Relaxed surfaces of N10Zr10O (P1)

Miller indices refer to the conventional cell with roughly a = 5.6 Å, b = 5.6 Å, c = 29.1 Å, alpha = 91.8°, beta = 86.3°, gamma = 120.0°. A slab's termination, or an adsorbate's site, needn't be the most stable one. Unless it was free, the lattice is the bulk crystal's, which may come from another functional.

A (11-3) slab (120 N, 12 O and 120 Zr atoms), relaxed in r2SCAN with the first 126 atoms held:
252
Lattice="9.6317 0 0 3.2088 30.5256 0 0 0 28.8383" pbc="T T F"
Zr 8.026 6.817 11.935
N 4.812 25.129 11.936
N 8.026 25.129 11.934
N 11.236 25.129 11.937
N 8.074 0.256 11.997
O 6.424 2.907 12.017
Zr 4.816 6.463 12.048
Zr 3.195 9.51 12.016
Zr 9.666 9.521 12.049
N 1.514 0.279 12.072
N 4.863 0.304 12.149
Zr 6.401 9.528 12.073
Zr 1.607 12.35 12.121
Zr 4.809 12.348 12.118
Zr 8.028 12.347 12.113
O 3.051 2.988 12.274
O 9.788 2.991 12.281
Zr 6.419 26.601 12.439
Zr 3.209 26.658 12.421
Zr 9.63 26.661 12.42
Zr 1.605 4.881 12.552
N 3.209 13.991 12.567
N 6.419 13.995 12.565
N 9.63 13.992 12.566
N 3.21 19.703 12.692
N 6.42 19.703 12.691
N 9.631 19.703 12.691
Zr 8.027 3.989 12.836
N 4.814 22.419 12.798
N 8.026 22.421 12.798
N 11.235 22.42 12.8
N 4.808 28.118 12.932
N 8.031 28.118 12.933
N 11.236 28.115 12.922
N 6.529 5.736 13.116
Zr 4.815 15.502 13.058
Zr 8.025 15.502 13.057
Zr 11.235 15.501 13.059
N 9.464 5.765 13.212
N 4.732 8.573 13.252
N 8.123 8.582 13.275
Zr 6.43 29.748 13.319
N 3.269 5.822 13.391
N 1.591 8.625 13.412
N 3.209 11.289 13.428
N 6.42 11.303 13.423
N 9.63 11.286 13.428
Zr 3.153 29.773 13.397
Zr 9.678 29.778 13.412
Zr 1.606 1.868 13.512
Zr 4.817 2.014 13.466
N 3.21 16.993 13.556
N 6.419 16.994 13.555
N 9.631 16.994 13.555
Zr 4.816 18.629 14.007
Zr 8.025 18.63 14.007
Zr 11.236 18.628 14.006
Zr 3.21 21.489 14.069
Zr 6.421 21.495 14.066
Zr 9.63 21.487 14.068
Zr 4.81 24.338 14.137
Zr 8.03 24.338 14.136
Zr 11.235 24.335 14.129
N 3.258 1.1 14.646
Zr 3.21 7.662 14.584
N 3.21 25.973 14.583
N 6.42 25.973 14.586
N 9.628 25.973 14.585
N 6.33 1.123 14.722
O 1.609 3.751 14.667
Zr 9.631 7.307 14.697
Zr 1.585 10.372 14.722
Zr 4.85 10.365 14.698
Zr 8.011 10.354 14.665
N 9.679 1.148 14.798
Zr 3.212 13.191 14.762
Zr 6.422 13.194 14.77
Zr 9.625 13.193 14.767
O 4.972 3.835 14.93
O 7.867 3.832 14.923
Zr 11.235 27.445 15.088
Zr 4.814 27.505 15.07
Zr 8.025 27.502 15.07
Zr 6.421 5.725 15.201
N 1.603 14.839 15.215
N 4.814 14.836 15.215
N 8.024 14.835 15.216
N 4.815 20.547 15.341
N 8.026 20.547 15.342
N 11.236 20.547 15.34
N 3.21 23.265 15.447
N 6.42 23.264 15.449
N 9.63 23.263 15.448
Zr 3.211 4.833 15.485
N 3.215 28.962 15.582
N 6.42 28.959 15.571
N 9.624 28.962 15.581
Zr 3.209 16.346 15.706
Zr 6.419 16.345 15.708
Zr 9.631 16.346 15.707
N 1.713 6.58 15.765
N 4.648 6.609 15.861
N 3.307 9.426 15.924
N 9.548 9.417 15.902
Zr 4.76 0.091 16.046
Zr 8.037 0.067 15.968
N 8.085 6.666 16.04
Zr 1.653 0.096 16.061
Zr 9.633 2.858 16.115
N 6.407 9.469 16.061
N 1.604 12.147 16.072
N 4.814 12.13 16.077
N 8.025 12.133 16.077
Zr 6.422 2.712 16.161
N 4.815 17.838 16.204
N 8.026 17.837 16.205
N 11.235 17.838 16.204
Zr 3.209 19.474 16.656
Zr 6.42 19.472 16.655
Zr 9.631 19.473 16.656
Zr 4.814 22.331 16.718
Zr 8.025 22.333 16.718
Zr 11.237 22.339 16.715
Zr 3.214 25.182 16.785
Zr 6.419 25.179 16.778
Zr 9.626 25.182 16.786
N 4.813 20.923 7.814
N 8.026 20.924 7.813
N 11.236 20.921 7.813
Zr 3.213 19.969 8.733
Zr 6.42 19.975 8.733
Zr 9.628 19.969 8.732
Zr 8.029 22.682 8.95
Zr 11.235 22.667 8.943
Zr 4.811 22.681 8.951
N 3.214 24.267 9.222
N 6.419 24.262 9.21
N 9.625 24.268 9.222
Zr 3.208 11.574 9.668
Zr 6.418 11.561 9.675
Zr 9.63 11.573 9.667
N 3.306 30.032 9.703
N 9.531 29.998 9.707
N 8.021 13.149 9.879
N 1.603 13.158 9.876
N 4.818 13.154 9.882
Zr 4.83 25.724 9.853
Zr 8.008 25.723 9.852
Zr 11.235 25.675 9.86
N 4.815 18.892 10.039
N 8.027 18.894 10.039
N 11.235 18.892 10.04
N 3.209 21.576 10.146
N 6.42 21.577 10.144
N 9.632 21.577 10.146
N 6.417 27.267 10.197
N 3.213 27.185 10.251
N 9.625 27.18 10.257
Zr 3.207 14.578 10.49
Zr 6.42 14.583 10.495
Zr 9.63 14.58 10.493
Zr 11.237 28.931 10.551
N 1.605 10.441 10.742
Zr 8.119 28.849 10.729
Zr 4.721 28.861 10.727
N 4.798 10.473 10.781
N 8.04 10.472 10.781
Zr 6.404 1.068 10.949
Zr 9.678 1.092 10.904
N 4.814 16.107 10.887
N 8.024 16.108 10.885
N 11.235 16.107 10.891
N 6.294 7.549 11.089
Zr 3.21 17.748 11.264
Zr 6.421 17.749 11.261
Zr 9.631 17.749 11.262
Zr 4.814 20.611 11.439
Zr 8.026 20.612 11.438
Zr 11.236 20.616 11.434
Zr 3.213 23.484 11.513
Zr 6.419 23.476 11.51
Zr 9.626 23.484 11.513
N 8.069 1.89 17.346
O 6.349 4.559 17.26
Zr 7.997 8.434 17.289
Zr 3.164 11.117 17.326
Zr 9.698 11.136 17.325
Zr 6.396 11.225 17.339
N 4.83 26.787 17.306
N 8.013 26.778 17.305
N 11.236 26.756 17.3
N 1.493 1.914 17.418
Zr 4.76 8.105 17.395
Zr 4.817 14.105 17.448
N 5.001 1.923 17.54
O 3.048 4.577 17.535
Zr 1.605 14.071 17.478
Zr 8.024 14.075 17.489
O 9.758 4.52 17.566
Zr 3.208 28.324 17.646
Zr 9.631 28.309 17.644
Zr 6.413 28.328 17.66
N 3.211 15.747 17.847
Zr 1.535 6.59 17.9
N 6.421 15.746 17.861
N 9.627 15.735 17.859
N 3.208 21.362 17.986
N 6.42 21.364 17.985
N 9.631 21.362 17.985
Zr 8.016 5.596 18.172
Zr 4.816 17.266 18.28
Zr 8.024 17.26 18.279
Zr 11.235 17.264 18.28
N 11.229 29.695 18.28
N 4.815 29.773 18.277
N 8.037 29.78 18.307
N 6.462 7.393 18.351
Zr 6.5 0.708 18.536
Zr 9.583 0.735 18.531
Zr 3.239 0.934 18.531
N 9.392 7.405 18.497
N 8.087 10.311 18.531
N 3.222 7.527 18.637
N 4.741 10.387 18.628
Zr 4.641 4.02 18.715
N 1.637 10.445 18.667
N 9.577 12.946 18.731
N 3.238 13.018 18.672
N 6.428 12.981 18.769
Zr 1.542 3.514 18.95
N 3.208 18.681 18.9
N 6.421 18.683 18.9
N 9.63 18.681 18.9
Zr 4.814 20.256 19.103
Zr 8.025 20.255 19.102
Zr 11.236 20.257 19.102
N 3.287 2.728 19.599
O 1.632 5.371 19.704
Zr 4.667 12.095 19.838
Zr 8.136 11.883 19.862
O 7.42 5.299 19.952
Zr 1.543 11.915 20.097
O 4.669 5.256 20.198
Zr 3.303 9.31 20.232
Zr 9.485 8.878 20.294
Zr 6.414 7.097 20.462
Zr 3.055 6.563 20.722
N 1.731 8.147 20.941
N 9.542 11.077 20.991
N 4.551 7.936 21.066
N 7.89 8.19 21.146
N 3.292 11.289 21.053

A (-123) slab (120 N, 12 O and 120 Zr atoms), relaxed in r2SCAN with the first 109 atoms held:
252
Lattice="9.6316 0 0 -3.2104 30.5266 0 0 0 28.1266" pbc="T T F"
Zr -1.604 18.631 12.042
Zr 1.605 18.63 12.043
Zr 4.816 18.63 12.041
Zr -0.001 21.496 12.101
Zr 3.21 21.488 12.105
Zr 6.422 21.489 12.103
Zr -1.609 24.339 12.172
Zr 1.611 24.338 12.171
Zr 4.816 24.336 12.164
Zr 3.211 7.662 12.619
N 0.002 25.974 12.622
N 3.209 25.974 12.62
N 6.422 25.973 12.619
N 3.257 1.1 12.679
O 1.609 3.751 12.7
Zr 0.001 7.308 12.731
Zr 4.85 10.365 12.733
Zr 8.012 10.355 12.7
N 0.046 1.148 12.832
N 6.329 1.124 12.755
Zr 1.586 10.373 12.757
Zr -0.005 13.193 12.802
Zr 3.213 13.192 12.798
Zr 6.424 13.195 12.806
O 4.972 3.835 12.964
O 7.868 3.833 12.958
Zr 4.816 27.447 13.124
Zr -1.605 27.506 13.104
Zr 1.605 27.504 13.105
Zr 6.421 5.725 13.236
N 1.606 14.84 13.251
N 4.817 14.838 13.251
N 8.027 14.836 13.252
N -1.606 20.548 13.376
N 1.605 20.548 13.376
N 4.816 20.548 13.376
Zr 3.211 4.833 13.519
N 0 23.265 13.484
N 3.21 23.266 13.482
N 6.422 23.265 13.483
N 0 28.96 13.606
N 3.204 28.963 13.616
N 6.427 28.963 13.616
Zr 0.001 16.346 13.743
Zr 3.211 16.347 13.742
Zr 6.421 16.347 13.743
N 1.714 6.579 13.8
N 4.65 6.611 13.896
N -0.083 9.419 13.937
Zr 8.035 0.067 14.003
N 3.307 9.426 13.96
Zr 1.652 0.096 14.096
Zr 4.759 0.092 14.08
Zr 0 2.857 14.148
N 8.085 6.667 14.076
N 6.407 9.469 14.098
N 1.606 12.148 14.108
N 4.816 12.131 14.114
N 8.027 12.134 14.112
Zr 6.421 2.712 14.195
N -1.605 17.839 14.24
N 1.605 17.839 14.24
N 4.816 17.838 14.239
Zr 0 19.474 14.69
Zr 3.212 19.475 14.691
Zr 6.42 19.474 14.692
Zr 4.815 22.341 14.75
Zr -1.605 22.332 14.754
Zr 1.606 22.334 14.752
Zr 0 25.181 14.813
Zr 3.207 25.183 14.821
Zr 6.426 25.183 14.82
N 8.073 1.944 15.328
O 6.425 4.596 15.349
Zr 8.027 8.506 15.268
Zr 3.196 11.199 15.35
N -1.606 26.819 15.269
N 1.607 26.818 15.268
N 4.817 26.819 15.271
N 1.513 1.968 15.404
Zr 4.817 8.152 15.38
Zr 0.034 11.21 15.382
Zr 6.401 11.217 15.406
Zr 8.029 14.036 15.447
N 4.862 1.992 15.481
Zr 1.609 14.039 15.455
Zr 4.811 14.038 15.451
O 0.156 4.679 15.614
O 3.052 4.678 15.607
Zr 0.001 28.291 15.773
Zr 6.421 28.348 15.754
Zr 3.211 28.35 15.753
Zr 1.606 6.57 15.885
N 0.001 15.682 15.9
N 3.211 15.681 15.901
N 6.422 15.684 15.9
N 0.001 21.392 16.025
N 3.21 21.392 16.025
N 6.42 21.392 16.025
N -1.605 24.111 16.131
N 1.606 24.109 16.132
N 4.816 24.109 16.133
Zr 8.026 5.677 16.168
N -1.611 29.808 16.265
N 1.611 29.808 16.266
N 4.816 29.804 16.255
Zr -1.605 17.191 16.391
Zr 1.606 17.192 16.392
Zr 4.817 17.19 16.392
Zr -0.01 11.688 7.683
Zr 3.213 11.683 7.681
Zr 6.422 11.697 7.674
N 1.601 13.256 7.935
N 4.813 13.256 7.929
N 8.026 13.251 7.924
Zr -0.002 14.711 8.539
Zr 3.21 14.71 8.534
Zr 6.42 14.709 8.537
N -0.001 21.776 8.467
N 3.21 21.779 8.469
N 6.422 21.774 8.467
N 1.611 10.534 8.698
N 4.795 10.547 8.718
N 8.028 10.554 8.739
N -1.607 16.233 8.878
N 1.603 16.23 8.884
N 4.815 16.233 8.877
N 6.343 7.574 9.034
Zr -1.607 20.744 9.299
Zr 1.608 20.748 9.299
Zr 4.814 20.75 9.298
Zr 0.001 17.741 9.477
Zr 3.21 17.741 9.478
Zr 6.421 17.736 9.477
Zr -0.002 23.477 9.61
Zr 3.208 23.494 9.617
Zr 6.423 23.484 9.613
Zr 6.353 9.522 9.87
N -1.61 25.095 9.886
N 1.611 25.1 9.895
N 4.81 25.089 9.88
Zr 8.044 6.967 10.034
Zr 0.095 9.692 10.034
Zr 3.153 9.694 10.041
Zr 1.6 12.429 10.158
Zr 4.826 12.408 10.164
Zr 8.014 12.395 10.168
O 6.492 2.988 10.344
Zr 4.997 6.644 10.276
N 1.534 0.126 10.414
N 4.88 0.298 10.414
O 0.234 3.198 10.38
O 3.064 3.09 10.517
Zr 6.406 26.532 10.537
Zr 3.227 26.568 10.542
N -0.002 14.039 10.594
N 3.213 14.036 10.591
N 6.42 14.029 10.591
Zr -0.002 26.502 10.551
Zr 1.679 4.782 10.741
N -0.001 19.706 10.736
N 3.21 19.707 10.735
N 6.422 19.704 10.736
N -1.604 22.423 10.819
N 1.604 22.425 10.821
N 4.816 22.421 10.82
N 4.815 28.096 10.878
Zr 8.059 3.916 10.996
N -1.623 27.964 10.965
N 1.613 28.005 10.954
N -0.122 5.818 11.092
N 6.66 5.758 11.131
Zr -1.606 15.575 11.1
Zr 1.607 15.583 11.104
Zr 4.816 15.579 11.101
N 4.715 8.531 11.203
N 8.145 8.581 11.241
Zr 4.854 2.125 11.279
Zr 0.053 29.769 11.256
Zr 1.611 1.85 11.422
N 3.29 5.843 11.442
N 1.607 8.672 11.375
N -0.006 11.314 11.447
N 3.215 11.308 11.44
N 6.415 11.277 11.415
Zr 6.482 29.627 11.423
Zr 3.128 29.763 11.437
N -0.001 17.032 11.61
N 3.211 17.035 11.612
N 6.422 17.032 11.613
N 6.524 7.389 16.406
N -0.192 7.389 16.51
Zr 3.227 0.903 16.628
N 8.073 10.29 16.592
Zr -0.05 0.932 16.714
N 3.32 7.45 16.684
N 1.657 10.433 16.73
N 4.753 10.37 16.678
N 3.239 13.01 16.719
Zr 6.483 0.959 16.758
Zr 1.664 3.552 16.84
N -0.053 12.944 16.78
N 6.431 12.967 16.805
Zr 4.846 3.679 16.859
N 0 18.649 16.982
N 3.211 18.648 16.983
N 6.421 18.651 16.981
Zr -1.604 20.306 17.238
Zr 1.605 20.304 17.239
Zr 4.814 20.304 17.237
Zr -1.614 26.078 17.37
Zr 1.612 26.083 17.371
Zr 4.813 26.078 17.364
Zr 6.419 23.048 17.562
Zr 0.001 23.053 17.56
Zr 3.21 23.051 17.564
Zr 8.136 11.894 17.907
Zr 4.682 12.116 17.881
N -0.003 27.622 17.948
N 6.406 27.632 17.954
N 3.221 27.65 17.955
N 3.263 2.731 18.054
N 6.352 2.764 18.106
O 1.539 5.322 18.05
O 7.685 5.265 18.141
Zr 1.54 11.93 18.123
N 0.075 2.833 18.185
Zr 3.307 9.384 18.229
Zr -0.072 8.863 18.324
Zr -1.614 29.151 18.319
Zr 1.605 29.181 18.324
Zr 4.803 29.169 18.33
N -1.604 22.012 18.386
N 1.604 22.011 18.387
N 4.815 22.011 18.387
O 4.971 5.307 18.485
Zr 6.411 7.252 18.49
Zr 3.184 6.62 18.67
N 3.172 0.017 18.946
N 0.011 0.123 18.977
N 6.433 0.08 18.967
N 1.782 8.123 18.952
N -0.089 11.047 19.025
Zr -0.317 4.667 19.11
N 4.618 8.051 19.129
N 3.295 11.297 19.091
Zr 1.709 1.561 19.218
Zr 8.039 1.729 19.25
Zr 4.763 1.58 19.256
N 8.095 7.936 19.263
Zr 6.253 4.137 19.718
N 8.134 3.659 20.387

A (11-3) slab (120 N, 12 O and 120 Zr atoms), relaxed in r2SCAN with the first 121 atoms held:
252
Lattice="9.6317 0 0 3.2088 30.5256 0 0 0 27.4441" pbc="T T F"
Zr 3.209 17.786 11.358
Zr 6.42 17.784 11.357
Zr 9.632 17.785 11.358
Zr 4.814 20.642 11.419
Zr 8.025 20.645 11.42
Zr 11.237 20.651 11.417
Zr 3.214 23.493 11.487
Zr 6.419 23.491 11.479
Zr 9.626 23.494 11.488
Zr 8.026 6.817 11.935
N 4.812 25.129 11.936
N 8.026 25.129 11.934
N 11.236 25.129 11.937
N 8.074 0.256 11.997
O 6.424 2.907 12.017
Zr 4.816 6.463 12.048
Zr 3.195 9.51 12.016
Zr 9.666 9.521 12.049
N 1.514 0.279 12.072
N 4.863 0.304 12.149
Zr 6.401 9.528 12.073
Zr 1.607 12.35 12.121
Zr 4.809 12.348 12.118
Zr 8.028 12.347 12.113
O 3.051 2.988 12.274
O 9.788 2.991 12.281
Zr 6.419 26.601 12.439
Zr 3.209 26.658 12.421
Zr 9.63 26.661 12.42
Zr 1.605 4.881 12.552
N 3.209 13.991 12.567
N 6.419 13.995 12.565
N 9.63 13.992 12.566
N 3.21 19.703 12.692
N 6.42 19.703 12.691
N 9.631 19.703 12.691
Zr 8.027 3.989 12.836
N 4.814 22.419 12.798
N 8.026 22.421 12.798
N 11.235 22.42 12.8
N 4.808 28.118 12.932
N 8.031 28.118 12.933
N 11.236 28.115 12.922
N 6.529 5.736 13.116
Zr 4.815 15.502 13.058
Zr 8.025 15.502 13.057
Zr 11.235 15.501 13.059
N 9.464 5.765 13.212
N 4.732 8.573 13.252
N 8.123 8.582 13.275
Zr 6.43 29.748 13.319
N 3.269 5.822 13.391
N 1.591 8.625 13.412
N 3.209 11.289 13.428
N 6.42 11.303 13.423
N 9.63 11.286 13.428
Zr 3.153 29.773 13.397
Zr 9.678 29.778 13.412
Zr 1.606 1.868 13.512
Zr 4.817 2.014 13.466
N 3.21 16.993 13.556
N 6.419 16.994 13.555
N 9.631 16.994 13.555
Zr 4.816 18.629 14.007
Zr 8.025 18.63 14.007
Zr 11.236 18.628 14.006
Zr 3.21 21.489 14.069
Zr 6.421 21.495 14.066
Zr 9.63 21.487 14.068
Zr 4.81 24.338 14.137
Zr 8.03 24.338 14.136
Zr 11.235 24.335 14.129
N 3.258 1.1 14.646
Zr 3.21 7.662 14.584
N 3.21 25.973 14.583
N 6.42 25.973 14.586
N 9.628 25.973 14.585
N 6.33 1.123 14.722
O 1.609 3.751 14.667
Zr 9.631 7.307 14.697
Zr 1.585 10.372 14.722
Zr 4.85 10.365 14.698
Zr 8.011 10.354 14.665
N 9.679 1.148 14.798
Zr 3.212 13.191 14.762
Zr 6.422 13.194 14.77
Zr 9.625 13.193 14.767
O 4.972 3.835 14.93
O 7.867 3.832 14.923
Zr 11.235 27.445 15.088
Zr 4.814 27.505 15.07
Zr 8.025 27.502 15.07
Zr 6.421 5.725 15.201
N 1.603 14.839 15.215
N 4.814 14.836 15.215
N 8.024 14.835 15.216
N 4.815 20.547 15.341
N 8.026 20.547 15.342
N 11.236 20.547 15.34
N 3.21 23.265 15.447
N 6.42 23.264 15.449
N 9.63 23.263 15.448
Zr 3.211 4.833 15.485
N 3.215 28.962 15.582
N 6.42 28.959 15.571
N 9.624 28.962 15.581
Zr 3.209 16.346 15.706
Zr 6.419 16.345 15.708
Zr 9.631 16.346 15.707
N 1.713 6.58 15.765
N 4.648 6.609 15.861
N 3.307 9.426 15.924
N 9.548 9.417 15.902
Zr 4.76 0.091 16.046
Zr 8.037 0.067 15.968
N 8.085 6.666 16.04
Zr 1.653 0.096 16.061
N 6.407 9.469 16.061
N 1.604 12.147 16.072
N 4.814 12.13 16.077
N 8.025 12.133 16.077
N 4.814 20.904 7.814
N 8.027 20.901 7.812
N 11.235 20.902 7.814
N 1.534 6.779 8.343
N 3.21 9.888 8.356
N 6.437 9.926 8.368
N 9.58 9.877 8.371
Zr 3.213 19.956 8.742
Zr 6.42 19.96 8.74
Zr 9.628 19.953 8.742
Zr 4.811 22.681 8.932
Zr 8.029 22.675 8.929
Zr 11.234 22.663 8.924
Zr 1.552 8.791 9.057
Zr 4.833 8.955 9.215
N 3.215 24.269 9.206
N 6.414 24.257 9.188
N 9.625 24.264 9.2
Zr 3.249 6.176 9.345
Zr 7.976 8.921 9.282
Zr 9.833 5.858 9.594
Zr 3.183 11.551 9.565
Zr 6.408 11.61 9.577
Zr 9.643 11.564 9.565
O 1.667 2.168 9.665
O 5.038 2.362 9.706
N 9.561 29.811 9.726
N 3.274 29.98 9.731
O 7.873 2.249 9.833
Zr 8.008 25.708 9.848
N 1.596 13.187 9.855
N 4.808 13.192 9.854
N 8.027 13.186 9.855
Zr 4.833 25.739 9.853
Zr 11.231 25.675 9.861
Zr 6.491 3.939 10.079
N 4.813 18.911 10.071
N 8.027 18.912 10.072
N 11.236 18.908 10.074
N 3.208 21.584 10.127
N 6.42 21.583 10.127
N 9.632 21.583 10.128
N 6.416 27.269 10.188
Zr 3.234 3.101 10.309
N 9.614 27.125 10.279
N 3.219 27.167 10.271
N 4.692 4.99 10.398
N 1.851 4.957 10.458
N 9.527 7.716 10.537
Zr 3.204 14.59 10.495
Zr 6.415 14.613 10.509
Zr 9.632 14.594 10.498
Zr 9.67 1.284 10.597
N 3.374 7.762 10.565
Zr 11.285 28.928 10.575
Zr 6.421 1.006 10.734
N 8.114 5.014 10.726
N 1.594 10.46 10.733
Zr 8.09 28.78 10.741
N 6.458 7.837 10.769
N 4.811 10.491 10.761
N 8.022 10.487 10.756
Zr 4.73 28.914 10.75
N 4.812 16.112 10.918
N 8.024 16.112 10.918
N 11.234 16.109 10.923
Zr 6.38 2.729 16.243
Zr 9.724 2.879 16.242
N 4.812 17.84 16.231
N 8.026 17.841 16.231
N 11.236 17.833 16.236
Zr 3.21 19.483 16.633
Zr 6.42 19.482 16.63
Zr 9.63 19.483 16.633
Zr 3.218 25.257 16.69
Zr 6.419 25.258 16.686
Zr 9.629 25.259 16.693
Zr 4.814 22.327 16.797
Zr 8.025 22.324 16.795
Zr 11.237 22.325 16.793
O 6.353 4.606 17.243
Zr 3.322 11.207 17.322
Zr 9.513 11.267 17.309
Zr 1.605 14.113 17.344
Zr 4.81 14.161 17.318
Zr 8.027 14.172 17.319
N 4.835 26.803 17.272
N 8.021 26.799 17.266
N 11.24 26.782 17.279
N 8.081 1.921 17.391
O 2.976 4.611 17.43
N 4.961 1.807 17.491
N 1.548 1.934 17.459
Zr 4.801 8.329 17.468
Zr 8.023 8.498 17.49
Zr 6.394 11.172 17.537
Zr 3.22 28.349 17.643
Zr 9.643 28.326 17.639
O 9.859 4.531 17.69
Zr 6.426 28.347 17.658
Zr 1.578 6.461 17.832
Zr 8.112 5.697 17.908
N 3.203 15.681 17.909
N 6.417 15.685 17.912
N 9.636 15.682 17.909
N 3.209 21.369 18.032
N 6.42 21.367 18.03
N 9.631 21.37 18.03
N 6.414 7.168 18.286
Zr 4.814 17.22 18.288
Zr 8.024 17.223 18.289
Zr 11.235 17.216 18.291
N 8.062 29.741 18.35
N 11.261 29.733 18.276
N 4.828 29.77 18.293
N 9.384 7.206 18.443
N 4.735 10.274 18.372
N 8.095 10.363 18.403
Zr 6.47 0.715 18.55
Zr 3.217 0.856 18.497
Zr 4.67 5.528 18.495
N 3.413 7.155 18.476
Zr 9.629 0.771 18.55
N 3.208 18.664 18.885
N 6.42 18.664 18.885
N 9.631 18.663 18.885
Zr 2.2 3.644 19.093
Zr 4.815 20.228 19.108
Zr 8.025 20.229 19.108
Zr 11.235 20.231 19.106
N 3.864 4.25 19.832

A (1-11) slab (90 N, 9 O and 90 Zr atoms), relaxed in r2SCAN with the first 90 atoms held:
189
Lattice="5.5607 0 0 -1.8548 29.2615 0 0 0 30.2617" pbc="T T F"
N 4.633 14.5 11.743
Zr 0.001 0.164 11.773
O 1.949 1.464 11.761
Zr 2.779 15.912 11.898
N -0.928 17.326 12.054
Zr 0.926 18.609 12.195
N 3.678 3.775 12.341
Zr 0.001 4.806 12.287
N 2.781 19.866 12.335
Zr -0.933 21.279 12.491
N 1.789 6.431 12.55
Zr 3.71 7.705 12.572
N 2.781 22.693 12.646
N -0.001 8.956 12.746
Zr 0.926 23.935 12.784
Zr 1.853 10.358 12.906
N -0.935 25.223 12.925
N 0 11.78 13.058
Zr 2.72 26.651 13.073
Zr 3.707 13.061 13.198
N -1.007 28.033 13.188
N 1.853 14.324 13.337
Zr 0 15.736 13.493
Zr 2.781 2.048 13.597
N 1.852 17.15 13.649
O 4.722 1.253 13.67
N 1.086 3.624 13.712
Zr 3.706 18.424 13.791
Zr 2.781 4.999 13.924
N -0.001 19.69 13.931
N 4.593 6.276 13.967
Zr 1.856 21.103 14.09
Zr 0.895 7.523 14.217
N 0 22.516 14.244
N 2.78 8.784 14.342
Zr 3.707 23.821 14.386
Zr 4.629 10.182 14.493
N 1.856 25.046 14.527
Zr 0.037 26.479 14.631
N 2.78 11.602 14.653
Zr 0.926 12.885 14.795
N 4.634 14.147 14.933
N 1.853 27.841 14.922
Zr 3.706 28.921 14.948
O 1.673 1.095 15.104
Zr 2.78 15.561 15.09
N -0.927 16.974 15.245
Zr 0 2.803 15.296
N 3.578 3.454 15.259
Zr 0.927 18.25 15.386
N 2.78 19.516 15.525
N 1.957 6.088 15.672
Zr -0.925 20.928 15.677
Zr 3.735 7.347 15.817
N 2.778 22.341 15.837
N 0 8.622 15.939
Zr 0.926 23.643 15.981
Zr 1.857 10.006 16.089
N -0.924 24.872 16.11
N 0 11.43 16.249
Zr 2.801 26.292 16.329
Zr 3.707 12.708 16.391
N -0.847 27.681 16.38
O 4.729 0.936 16.547
N 1.853 13.971 16.53
Zr 0.927 28.897 16.56
Zr -0.001 15.384 16.685
N 1.852 16.798 16.84
Zr 3.706 18.081 16.981
N 0.898 3.247 17.128
Zr 2.781 4.278 17.074
N 0 19.338 17.121
N 4.569 5.903 17.337
Zr 1.848 20.751 17.278
Zr 0.93 7.176 17.359
N 0.001 22.165 17.433
N 2.78 8.428 17.533
Zr 3.707 23.407 17.57
Zr 4.634 9.829 17.692
N 1.846 24.695 17.712
N 2.78 11.251 17.845
Zr -0.061 26.123 17.86
Zr 0.926 12.533 17.985
N 1.773 27.505 17.975
N 4.633 13.796 18.124
Zr 2.78 15.208 18.279
Zr 0.001 1.52 18.384
N -0.928 16.622 18.436
O 1.942 0.725 18.457
N 3.866 3.096 18.499
N 1.052 4.275 7.706
Zr 2.794 5.34 7.82
N 4.567 6.918 7.777
Zr 0.818 8.407 7.862
N 2.641 9.517 8.052
Zr 4.198 10.923 8.133
N 2.696 12.354 8.399
Zr 0.909 13.593 8.463
N -0.886 14.829 8.671
Zr 3.164 16.272 8.747
Zr 0.202 2.769 8.92
N 3.918 4.13 8.957
N 1.807 6.857 9.047
N -0.874 17.693 8.984
Zr 0.923 18.945 9.049
O 1.956 1.767 9.072
Zr 0.037 5.603 9.094
Zr 3.624 8.061 9.309
N 2.72 20.182 9.259
Zr -1.329 21.632 9.335
N -0.07 9.354 9.476
N 2.723 23.048 9.58
Zr 0.925 24.323 9.643
Zr 1.756 10.755 9.698
N -0.036 12.174 9.78
N -0.862 25.521 9.845
Zr 3.17 26.942 9.903
Zr 3.692 13.43 9.972
Zr 2.76 0.167 10.066
N 1.854 14.688 10.059
N -0.901 28.398 10.242
O 4.444 1.525 10.256
Zr 0.06 16.1 10.28
N 1.862 17.526 10.373
Zr 2.839 3.246 10.535
N 0.82 3.942 10.521
Zr 3.704 18.781 10.559
N -0.015 20.041 10.645
N 4.749 6.614 10.909
Zr 1.785 21.458 10.865
N -0.014 22.882 10.963
Zr 0.93 7.879 11.061
N 2.76 9.148 11.135
Zr 3.711 24.15 11.163
N 1.861 25.388 11.239
Zr 4.597 10.55 11.265
N 2.743 11.957 11.48
Zr 0.055 26.803 11.527
N 1.982 28.182 11.481
Zr 0.913 13.244 11.618
Zr 0.915 17.896 18.563
N 2.743 19.165 18.706
Zr -0.021 4.436 18.883
N 1.777 5.83 18.888
Zr -0.967 20.568 18.9
N 2.741 21.982 19.022
Zr 3.684 6.934 19.101
N -0.027 8.286 19.202
Zr 0.912 23.296 19.161
Zr 1.805 9.701 19.291
N -0.905 24.511 19.308
Zr 2.843 25.895 19.443
N -0.008 11.102 19.524
Zr 3.71 12.369 19.614
N -0.853 27.279 19.687
N 1.866 13.61 19.805
Zr 1.038 28.345 19.791
O 4.467 0.564 19.929
Zr 2.629 2.103 19.921
N 0.846 2.829 19.882
Zr 0.064 15.037 19.9
N 1.857 16.447 20.121
Zr 3.693 17.715 20.208
N 4.856 5.724 20.369
N -0.028 18.963 20.404
Zr 0.915 6.946 20.521
Zr 1.765 20.39 20.483
N 2.748 8.133 20.602
N -0.043 21.806 20.708
Zr 4.25 9.548 20.845
Zr 3.683 23.105 20.823
N 2.727 10.974 20.913
N 1.836 24.291 21.023
O 1.891 0.421 21.108
Zr 0.928 12.193 21.135
Zr 0.065 25.742 21.142
N 4.69 13.446 21.196
N 2.023 27.103 21.199
Zr -1.647 28.413 21.221
Zr 3.17 14.865 21.433
N -0.88 16.312 21.508
Zr 0.912 17.551 21.713
N 2.705 18.794 21.788
Zr 4.2 20.23 22.038
N 2.692 21.664 22.1
Zr 0.882 22.853 22.3
N -0.885 24.176 22.396
Zr 3.099 25.673 22.571
N -1.034 27.061 22.578
